Relaxed structures from a DFT study of CH3CH2CH adsorbed on Al/Sc-terminated Al3Sc(111)

They can include metastable forms and reference structures, such as a clean host or a free molecule. Learned potentials proposed many of the starting structures, and made any amorphous part.

A slab (Al48C3H6Sc16), relaxed in rev-vdW-DF2 with the first 32 atoms held:
73
Lattice="11.5808 0 0 -5.7904 10.0292 0 0 0 25" pbc="T T F"
Sc 0 0 6
Al 2.895 0 6
Sc 5.79 0 6
Al 8.686 0 6
Al -1.448 2.507 6
Al 1.448 2.507 6
Al 4.343 2.507 6
Al 7.238 2.507 6
Sc -2.895 5.015 6
Al 0 5.015 6
Sc 2.895 5.015 6
Al 5.79 5.015 6
Al -4.343 7.522 6
Al -1.448 7.522 6
Al 1.448 7.522 6
Al 4.343 7.522 6
Al 1.448 0.836 8.364
Al 4.343 0.836 8.364
Al 7.238 0.836 8.364
Al 10.133 0.836 8.364
Sc 0 3.343 8.364
Al 2.895 3.343 8.364
Sc 5.79 3.343 8.364
Al 8.686 3.343 8.364
Al -1.448 5.85 8.364
Al 1.448 5.85 8.364
Al 4.343 5.85 8.364
Al 7.238 5.85 8.364
Sc -2.895 8.358 8.364
Al 0 8.358 8.364
Sc 2.895 8.358 8.364
Al 5.79 8.358 8.364
Sc 2.889 1.688 10.694
Sc 8.686 1.691 10.696
Al -1.434 4.174 10.749
Al -2.913 6.71 10.737
Al 2.905 6.705 10.734
Al -0.003 1.725 10.76
Al 5.787 1.676 10.789
Al 1.426 4.171 10.751
Al 4.371 4.156 10.763
Al 7.197 4.154 10.773
Sc -0.002 6.692 10.764
Sc 5.785 6.689 10.753
Al -4.325 9.19 10.759
Al -1.484 9.177 10.806
Al 1.472 9.178 10.803
Al 4.312 9.19 10.767
Sc -0.005 0.018 13.041
Sc 2.896 5.023 13.04
Sc 8.677 5.021 13.04
Al -0.007 4.956 13.145
Al 2.835 0.044 13.16
Al 8.723 0.042 13.161
Al 4.357 2.529 13.237
Al 4.323 7.545 13.248
Sc -0.004 9.954 13.162
Al -1.438 2.538 13.253
Al 1.434 2.529 13.251
Al 7.224 2.517 13.253
Al 5.782 4.973 13.254
Al -4.326 7.549 13.25
Al -1.563 7.562 13.28
Al 1.554 7.571 13.284
C -0.011 8.186 14.563
H -0.01 7.198 15.062
H 5.773 0.285 15.283
C -0.024 9.249 15.666
H 2.11 9.229 16.109
H -0.981 9.202 16.216
C 1.15 9.137 16.641
H 1.134 8.159 17.145
H 1.105 9.922 17.41

A slab (Al48C3H6Sc16), relaxed in rev-vdW-DF2 with the first 32 atoms held:
73
Lattice="11.5808 0 0 -5.7904 10.0292 0 0 0 25" pbc="T T F"
Sc 0 0 6
Al 2.895 0 6
Sc 5.79 0 6
Al 8.686 0 6
Al -1.448 2.507 6
Al 1.448 2.507 6
Al 4.343 2.507 6
Al 7.238 2.507 6
Sc -2.895 5.015 6
Al 0 5.015 6
Sc 2.895 5.015 6
Al 5.79 5.015 6
Al -4.343 7.522 6
Al -1.448 7.522 6
Al 1.448 7.522 6
Al 4.343 7.522 6
Al 1.448 0.836 8.364
Al 4.343 0.836 8.364
Al 7.238 0.836 8.364
Al 10.133 0.836 8.364
Sc 0 3.343 8.364
Al 2.895 3.343 8.364
Sc 5.79 3.343 8.364
Al 8.686 3.343 8.364
Al -1.448 5.85 8.364
Al 1.448 5.85 8.364
Al 4.343 5.85 8.364
Al 7.238 5.85 8.364
Sc -2.895 8.358 8.364
Al 0 8.358 8.364
Sc 2.895 8.358 8.364
Al 5.79 8.358 8.364
Sc 8.69 1.665 10.704
Al 4.345 4.165 10.731
Sc 0.008 6.686 10.704
Sc 5.788 6.687 10.747
Al -4.328 9.199 10.732
Al -0.008 1.718 10.769
Sc 2.893 1.674 10.767
Al 5.794 1.696 10.764
Al -1.446 4.178 10.773
Al 1.403 4.163 10.768
Al 7.191 4.164 10.801
Al -2.906 6.735 10.802
Al 2.892 6.712 10.753
Al -1.466 9.18 10.763
Al 1.487 9.171 10.758
Al 4.32 9.183 10.754
Sc 0.006 0.005 13.038
Sc 2.893 5.008 13.037
Sc 0.016 10.021 13.046
Sc 8.616 5.055 13.117
Al 7.25 2.436 13.187
Al -1.381 7.549 13.185
Al 1.48 7.531 13.248
Al 4.305 7.545 13.154
Al 2.904 9.997 13.249
Al -1.432 2.528 13.256
Al 1.418 2.525 13.276
Al 4.385 2.527 13.269
Al 5.764 4.934 13.268
Al -0.009 4.992 13.255
Al -4.286 7.582 13.272
Al -2.89 9.983 13.263
C 7.135 5.901 14.591
H 8.03 5.379 15.04
H 5.434 6.848 15.579
C 6.372 6.333 15.853
H -4.115 8.179 16.256
H 6.063 5.431 16.414
C 7.199 7.24 16.77
H -3.445 6.748 17.073
H 6.635 7.494 17.68

A slab (Al48C3H6Sc16), relaxed in rev-vdW-DF2 with the first 32 atoms held:
73
Lattice="11.5808 0 0 -5.7904 10.0292 0 0 0 25" pbc="T T F"
Sc 0 0 6
Al 2.895 0 6
Sc 5.79 0 6
Al 8.686 0 6
Al -1.448 2.507 6
Al 1.448 2.507 6
Al 4.343 2.507 6
Al 7.238 2.507 6
Sc -2.895 5.015 6
Al 0 5.015 6
Sc 2.895 5.015 6
Al 5.79 5.015 6
Al -4.343 7.522 6
Al -1.448 7.522 6
Al 1.448 7.522 6
Al 4.343 7.522 6
Al 1.448 0.836 8.364
Al 4.343 0.836 8.364
Al 7.238 0.836 8.364
Al 10.133 0.836 8.364
Sc 0 3.343 8.364
Al 2.895 3.343 8.364
Sc 5.79 3.343 8.364
Al 8.686 3.343 8.364
Al -1.448 5.85 8.364
Al 1.448 5.85 8.364
Al 4.343 5.85 8.364
Al 7.238 5.85 8.364
Sc -2.895 8.358 8.364
Al 0 8.358 8.364
Sc 2.895 8.358 8.364
Al 5.79 8.358 8.364
Sc 8.691 1.679 10.72
Al -2.915 6.705 10.747
Sc 5.777 6.685 10.714
Al -4.343 9.176 10.745
Al 1.455 9.201 10.745
Al 0.007 1.701 10.772
Sc 2.898 1.659 10.752
Al 5.797 1.686 10.752
Al 7.194 4.15 10.77
Al -1.424 4.178 10.771
Al 1.413 4.162 10.776
Al 4.361 4.168 10.754
Sc -0.011 6.702 10.75
Al 2.891 6.715 10.756
Al -1.502 9.168 10.773
Al 4.29 9.177 10.773
Sc 8.675 5.008 13.05
Al 4.393 2.592 13.134
Sc 2.898 5.019 13.055
Al 1.549 7.536 13.123
Sc -0.081 9.986 13.115
Sc 5.779 10.025 13.05
Al 7.219 2.518 13.246
Al 5.79 5.002 13.247
Al -4.34 7.531 13.157
Al 2.886 10.007 13.243
Al 2.835 0.061 13.281
Al -1.45 2.515 13.269
Al 1.416 2.514 13.282
Al -0.02 4.976 13.273
Al -1.417 7.438 13.297
Al 4.336 7.529 13.258
C -1.584 9.124 14.573
H -2.406 8.65 15.136
H 6.081 0.187 15.202
C -0.612 9.679 15.624
H 0.473 7.83 16.016
H 4.678 0.449 16.199
C -0.068 8.61 16.574
H -0.892 8.127 17.119
H 0.624 9.048 17.31

A slab (Al48C3H6Sc16), relaxed in rev-vdW-DF2 with the first 32 atoms held:
73
Lattice="11.5808 0 0 -5.7904 10.0292 0 0 0 25" pbc="T T F"
Sc 0 0 6
Al 2.895 0 6
Sc 5.79 0 6
Al 8.686 0 6
Al -1.448 2.507 6
Al 1.448 2.507 6
Al 4.343 2.507 6
Al 7.238 2.507 6
Sc -2.895 5.015 6
Al 0 5.015 6
Sc 2.895 5.015 6
Al 5.79 5.015 6
Al -4.343 7.522 6
Al -1.448 7.522 6
Al 1.448 7.522 6
Al 4.343 7.522 6
Al 1.448 0.836 8.364
Al 4.343 0.836 8.364
Al 7.238 0.836 8.364
Al 10.133 0.836 8.364
Sc 0 3.343 8.364
Al 2.895 3.343 8.364
Sc 5.79 3.343 8.364
Al 8.686 3.343 8.364
Al -1.448 5.85 8.364
Al 1.448 5.85 8.364
Al 4.343 5.85 8.364
Al 7.238 5.85 8.364
Sc -2.895 8.358 8.364
Al 0 8.358 8.364
Sc 2.895 8.358 8.364
Al 5.79 8.358 8.364
Al -0.019 1.69 10.743
Sc 8.675 1.672 10.717
Al -1.448 4.163 10.741
Al 4.356 4.183 10.74
Al 2.902 6.707 10.745
Sc 5.796 6.693 10.727
Sc 2.884 1.69 10.756
Al 5.788 1.699 10.758
Al 1.385 4.149 10.767
Al 7.186 4.162 10.774
Al -2.889 6.717 10.774
Sc 0.005 6.673 10.755
Al -4.319 9.191 10.771
Al -1.482 9.178 10.779
Al 1.464 9.185 10.754
Al 4.298 9.165 10.772
Sc 8.672 5.011 13.049
Sc 5.779 10.024 13.048
Sc 5.794 0.004 13.058
Al 4.44 2.521 13.136
Sc 2.809 4.969 13.064
Al 1.5 7.605 13.137
Al -1.434 2.523 13.159
Al 1.451 2.439 13.29
Al 7.233 2.515 13.264
Al 5.771 4.993 13.262
Al -0.065 5.052 13.279
Al -4.343 7.532 13.277
Al -1.475 7.524 13.286
Al 4.32 7.524 13.269
Al -2.916 9.997 13.273
Al 2.898 10.018 13.255
C 1.349 4.138 14.591
H 2.265 4.67 14.986
H -0.295 3.228 15.7
C 0.662 3.735 15.908
H 1.756 1.883 16.267
H 0.405 4.652 16.471
C 1.539 2.834 16.782
H 2.502 3.316 17.011
H 1.037 2.601 17.733
